Relaxed structures: P6/mmm YB2(11-20) on P-3m1 ThCu2P2(10-11)

4 cells of YB2(11-20) on 3 of ThCu2P2(10-11), with [0001] along [2-1-1-3]; the film is strained by +3.2% and −3.2% in the plane and +0.1% along its normal. The learned potential PET-MAD placed the film on the substrate, for up to three pairs of terminations. DFT then relaxed up to 6 Å on each side of the interface, with the rest of the substrate held and the rest of the film rigid, and the same atoms of each slab alone.

The interface (56 B, 48 Cu, 48 P, 24 Th and 28 Y atoms), relaxed in r2SCAN+rVV10:
204
Lattice="1.9989 7.3427 0 -11.9935 0 0 0 0 48" pbc="T T F"
P -7.997 1.208 6.861
P -4 1.208 6.861
P -0.002 1.208 6.861
Cu -9.995 0.141 7.006
Cu -5.998 0.141 7.006
Cu -2 0.141 7.006
Th -9.997 3.194 7.101
Th -5.999 3.194 7.101
Th -2.002 3.194 7.101
P -8 5.233 7.267
P -4.002 5.233 7.267
P -0.004 5.233 7.267
Cu -9.995 6.331 8.082
Cu -5.998 6.331 8.082
Cu -2 6.331 8.082
Cu -7.995 1.772 9.222
Cu -3.997 1.772 9.222
Cu 0.001 1.772 9.222
P -9.996 2.85 9.899
P -5.998 2.85 9.899
P -2 2.85 9.899
Th -7.997 4.917 10.139
Th -4 4.917 10.139
Th -0.002 4.917 10.139
P -9.997 6.983 10.343
P -5.999 6.983 10.343
P -2.001 6.983 10.343
Cu -9.995 0.716 11.044
Cu -5.997 0.716 11.044
Cu -1.999 0.716 11.044
Cu -9.995 3.355 12.25
Cu -5.997 3.355 12.25
Cu -1.999 3.355 12.25
P -7.996 4.442 12.977
P -3.998 4.442 12.977
P 0 4.442 12.977
Th -9.995 6.523 13.174
Th -5.997 6.523 13.174
Th -1.999 6.523 13.174
P -9.995 1.261 13.37
P -5.997 1.261 13.37
P -1.999 1.261 13.37
Cu -7.996 2.348 14.097
Cu -3.998 2.348 14.097
Cu 0 2.348 14.097
Cu -7.996 4.987 15.303
Cu -3.998 4.987 15.303
Cu 0 4.987 15.303
P -9.995 6.075 16.031
P -5.997 6.075 16.031
P -1.999 6.075 16.031
Th -9.995 0.813 16.227
Th -5.997 0.813 16.227
Th -1.999 0.813 16.227
P -7.996 2.893 16.423
P -3.998 2.893 16.423
P 0 2.893 16.423
Cu -9.995 3.981 17.15
Cu -5.997 3.981 17.15
Cu -1.999 3.981 17.15
Cu -9.995 6.62 18.356
Cu -5.997 6.62 18.356
Cu -1.999 6.62 18.356
P -9.995 0.364 19.084
P -5.997 0.364 19.084
P -1.999 0.364 19.084
Th -7.996 2.445 19.28
Th -3.998 2.445 19.28
Th 0 2.445 19.28
P -9.995 4.526 19.476
P -5.997 4.526 19.476
P -1.999 4.526 19.476
Cu -7.996 5.613 20.203
Cu -3.998 5.613 20.203
Cu 0 5.613 20.203
Cu -9.995 0.91 21.41
Cu -5.997 0.91 21.41
Cu -1.999 0.91 21.41
P -7.996 1.997 22.137
P -3.998 1.997 22.137
P 0 1.997 22.137
Th -9.995 4.078 22.333
Th -5.997 4.078 22.333
Th -1.999 4.078 22.333
P -7.996 6.158 22.529
P -3.998 6.158 22.529
P 0 6.158 22.529
Cu -9.995 7.246 23.257
Cu -5.997 7.246 23.257
Cu -1.999 7.246 23.257
Cu -3.977 2.565 24.429
Cu -8.013 2.519 24.467
Cu -0.007 2.493 24.474
P -1.983 3.644 25.137
P -5.993 3.625 25.207
P -10.029 3.603 25.26
Th -8.038 5.698 25.447
Th -3.983 5.683 25.373
Th 0.009 5.721 25.407
P -4.001 0.456 25.494
P -8.023 0.415 25.653
P 0.02 0.411 25.666
Cu -6.041 1.482 25.971
Cu -1.993 1.494 26.131
Cu -9.978 1.501 26.184
Cu -1.994 4.163 27.413
Cu -5.954 4.143 27.494
Cu -10.204 4.074 27.627
Cu -8.127 2.824 27.985
P -8.004 5.207 28.24
P -3.853 5.226 28.211
Th -4.108 0.309 28.308
P -0.157 5.316 28.253
P -1.917 2.013 28.367
Th -5.813 7.173 28.512
Th 1.915 7.213 28.941
P -6.235 2.107 29.124
P -9.995 2.036 29.226
Cu -0.176 3.203 29.299
Cu -4.899 3.807 29.757
Y -8.109 3.836 30.754
Y -1.505 5.483 30.859
B -6.561 1.104 30.962
Y -2.532 1.944 30.997
Y -9.2 0.029 31.142
B -4.808 0.571 31.23
B -10.515 2.54 31.239
B -0.179 3.097 31.376
B -5.643 4.946 31.411
B -9.523 6.309 31.364
B 0.811 6.842 31.385
B -4.02 4.389 31.471
B -7.702 1.608 32.661
B -9.451 2.215 32.667
Y -5.359 2.723 32.688
Y -4.335 6.57 32.725
B -3.982 0.358 32.75
Y 0.169 1.004 32.828
B -1.146 3.433 32.782
B -2.981 4.056 32.782
Y 1.182 4.678 32.764
B -6.671 5.256 32.773
B -8.532 5.904 32.805
B -0.163 7.084 32.793
Y -9.074 0.076 34.376
B -4.911 0.681 34.422
B -6.736 1.294 34.409
Y -2.585 1.898 34.377
B -10.405 2.539 34.422
B -0.252 3.143 34.437
Y -8.074 3.735 34.354
B -3.925 4.363 34.415
B -5.738 4.946 34.417
Y -1.584 5.583 34.376
B -9.402 6.176 34.46
B 0.737 6.789 34.458
B -4 0.374 36.054
Y 0.168 0.986 36.053
B -7.656 1.598 36.052
B -9.497 2.21 36.054
Y -5.329 2.822 36.053
B -1.159 3.433 36.052
B -3.001 4.046 36.054
Y 1.168 4.658 36.053
B -6.656 5.269 36.052
B -8.498 5.881 36.054
Y -4.329 6.493 36.053
B -0.16 7.105 36.052
Y -9.076 0.068 37.74
B -4.911 0.682 37.663
B -6.745 1.289 37.667
Y -2.58 1.904 37.74
B -10.408 2.518 37.663
B -0.249 3.125 37.667
Y -8.077 3.74 37.74
B -3.912 4.354 37.663
B -5.745 4.96 37.667
Y -1.58 5.575 37.74
B -9.409 6.189 37.663
B 0.751 6.796 37.667
Y 0.17 0.986 39.313
Y -5.327 2.822 39.313
Y 1.169 4.657 39.313
Y -4.328 6.493 39.313
B -3.96 0.354 39.419
B -7.69 1.61 39.414
B -9.457 2.19 39.419
B -1.194 3.445 39.414
B -2.96 4.025 39.419
B -6.691 5.281 39.414
B -8.457 5.861 39.419
B -0.194 7.117 39.414
B -5.024 0.745 40.765
B -6.631 1.231 40.77
B -10.521 2.581 40.765
B -0.135 3.067 40.77
B -4.024 4.416 40.765
B -5.632 4.903 40.77
B -9.521 6.252 40.765
B 0.864 6.738 40.77
Y -9.071 0.066 41.199
Y -2.575 1.901 41.199
Y -8.072 3.737 41.199
Y -1.575 5.572 41.199

The slab of P-3m1 ThCu2P2(10-11) alone (48 Cu, 48 P and 24 Th atoms), relaxed in r2SCAN+rVV10:
120
Lattice="1.9989 7.3427 0 -11.9935 0 0 0 0 35.84" pbc="T T F"
P -7.997 1.208 7.038
P -4 1.208 7.038
P -0.002 1.208 7.038
Cu -9.995 0.141 7.183
Cu -5.998 0.141 7.183
Cu -2 0.141 7.183
Th -9.997 3.194 7.277
Th -5.999 3.194 7.277
Th -2.002 3.194 7.277
P -8 5.233 7.444
P -4.002 5.233 7.444
P -0.004 5.233 7.444
Cu -9.995 6.331 8.258
Cu -5.998 6.331 8.258
Cu -2 6.331 8.258
Cu -7.995 1.772 9.399
Cu -3.997 1.772 9.399
Cu 0.001 1.772 9.399
P -9.996 2.85 10.076
P -5.998 2.85 10.076
P -2 2.85 10.076
Th -7.997 4.917 10.315
Th -4 4.917 10.315
Th -0.002 4.917 10.315
P -9.997 6.983 10.52
P -5.999 6.983 10.52
P -2.001 6.983 10.52
Cu -9.995 0.716 11.221
Cu -5.997 0.716 11.221
Cu -1.999 0.716 11.221
Cu -9.995 3.355 12.427
Cu -5.997 3.355 12.427
Cu -1.999 3.355 12.427
P -7.996 4.442 13.154
P -3.998 4.442 13.154
P 0 4.442 13.154
Th -9.995 6.523 13.35
Th -5.997 6.523 13.35
Th -1.999 6.523 13.35
P -9.995 1.261 13.547
P -5.997 1.261 13.547
P -1.999 1.261 13.547
Cu -7.996 2.348 14.274
Cu -3.998 2.348 14.274
Cu 0 2.348 14.274
Cu -7.996 4.987 15.48
Cu -3.998 4.987 15.48
Cu 0 4.987 15.48
P -9.995 6.075 16.207
P -5.997 6.075 16.207
P -1.999 6.075 16.207
Th -9.995 0.813 16.404
Th -5.997 0.813 16.404
Th -1.999 0.813 16.404
P -7.996 2.893 16.6
P -3.998 2.893 16.6
P 0 2.893 16.6
Cu -9.995 3.981 17.327
Cu -5.997 3.981 17.327
Cu -1.999 3.981 17.327
Cu -9.995 6.62 18.533
Cu -5.997 6.62 18.533
Cu -1.999 6.62 18.533
P -9.995 0.364 19.261
P -5.997 0.364 19.261
P -1.999 0.364 19.261
Th -7.996 2.445 19.457
Th -3.998 2.445 19.457
Th 0 2.445 19.457
P -9.995 4.526 19.653
P -5.997 4.526 19.653
P -1.999 4.526 19.653
Cu -7.996 5.613 20.38
Cu -3.998 5.613 20.38
Cu 0 5.613 20.38
Cu -9.995 0.91 21.586
Cu -5.997 0.91 21.586
Cu -1.999 0.91 21.586
P -7.996 1.997 22.314
P -3.998 1.997 22.314
P 0 1.997 22.314
Th -9.995 4.078 22.51
Th -5.997 4.078 22.51
Th -1.999 4.078 22.51
P -7.996 6.158 22.706
P -3.998 6.158 22.706
P 0 6.158 22.706
Cu -9.995 7.246 23.433
Cu -5.997 7.246 23.433
Cu -1.999 7.246 23.433
Cu -7.992 2.538 24.64
Cu -3.994 2.538 24.64
Cu 0.004 2.538 24.64
P -9.993 3.624 25.369
P -5.995 3.624 25.369
P -1.998 3.624 25.369
Th -7.996 5.688 25.565
Th -3.998 5.688 25.565
Th 0 5.688 25.565
P -7.997 0.437 25.763
P -3.999 0.437 25.763
P -0.001 0.437 25.763
Cu -9.998 1.506 26.453
Cu -6 1.506 26.453
Cu -2.002 1.506 26.453
Cu -9.994 4.267 27.682
Cu -5.996 4.267 27.683
Cu -1.998 4.267 27.682
P -7.996 5.365 28.448
P -3.998 5.365 28.448
P 0 5.365 28.448
Th -7.996 0.073 28.568
Th -3.998 0.073 28.568
Th 0 0.073 28.568
Cu -7.999 3.112 28.741
Cu -4.001 3.111 28.741
Cu -0.004 3.112 28.741
P -9.997 2.053 28.811
P -6 2.053 28.811
P -2.002 2.053 28.811

The strained slab of P6/mmm YB2(11-20) alone (56 B and 28 Y atoms), relaxed in r2SCAN+rVV10:
84
Lattice="1.9989 7.3427 0 -11.9935 0 0 0 0 24" pbc="T T F"
Y -2.541 1.787 6.873
Y -8.04 3.626 6.874
Y -1.543 5.461 6.873
Y -7.04 7.296 6.873
B -5.001 0.632 7.296
B -6.585 1.114 7.295
B -10.498 2.467 7.296
B -0.088 2.949 7.295
B -4.002 4.304 7.297
B -5.586 4.785 7.295
B -9.499 6.139 7.296
B 0.911 6.621 7.295
B -3.93 0.261 8.644
B -7.655 1.484 8.645
B -9.427 2.097 8.643
B -1.159 3.32 8.645
B -2.931 3.933 8.643
B -6.656 5.155 8.646
B -8.428 5.768 8.644
B -0.159 6.991 8.646
Y -5.293 2.709 8.75
Y 1.203 4.545 8.75
Y 0.204 0.873 8.75
Y -4.294 6.38 8.75
Y -2.546 1.791 10.31
Y -8.043 3.626 10.31
Y -1.546 5.462 10.31
Y -7.043 7.298 10.31
B -4.879 0.57 10.389
B -6.709 1.176 10.387
B -10.376 2.405 10.389
B -0.212 3.011 10.387
B -3.88 4.241 10.389
B -5.71 4.847 10.387
B -9.377 6.077 10.388
B 0.786 6.683 10.387
B -3.966 0.261 12
Y 0.202 0.873 11.999
B -7.622 1.484 11.999
B -9.463 2.097 12
Y -5.295 2.709 11.999
B -1.125 3.32 11.999
B -2.966 3.933 12
Y 1.202 4.544 11.999
B -6.622 5.156 11.999
B -8.463 5.768 12
Y -4.295 6.38 11.999
B -0.126 6.991 11.999
B -4.877 0.569 13.609
B -6.711 1.176 13.614
B -10.374 2.405 13.609
B -0.214 3.012 13.614
B -3.878 4.241 13.609
B -5.711 4.847 13.614
B -9.375 6.076 13.609
B 0.785 6.683 13.614
Y -2.546 1.791 13.687
Y -8.043 3.626 13.687
Y -1.546 5.462 13.687
Y -7.043 7.298 13.687
Y 0.204 0.873 15.259
Y -5.293 2.708 15.259
Y 1.204 4.544 15.259
Y -4.294 6.38 15.259
B -3.926 0.241 15.365
B -7.656 1.497 15.36
B -9.423 2.076 15.365
B -1.16 3.332 15.36
B -2.926 3.912 15.365
B -6.657 5.168 15.36
B -8.423 5.748 15.365
B -0.16 7.004 15.36
B -4.989 0.632 16.711
B -6.597 1.118 16.717
B -10.486 2.467 16.711
B -0.101 2.954 16.717
B -3.99 4.303 16.711
B -5.598 4.789 16.717
B -9.487 6.139 16.711
B 0.899 6.625 16.717
Y -2.54 1.788 17.146
Y -8.037 3.624 17.146
Y -1.541 5.459 17.146
Y -7.038 7.295 17.146
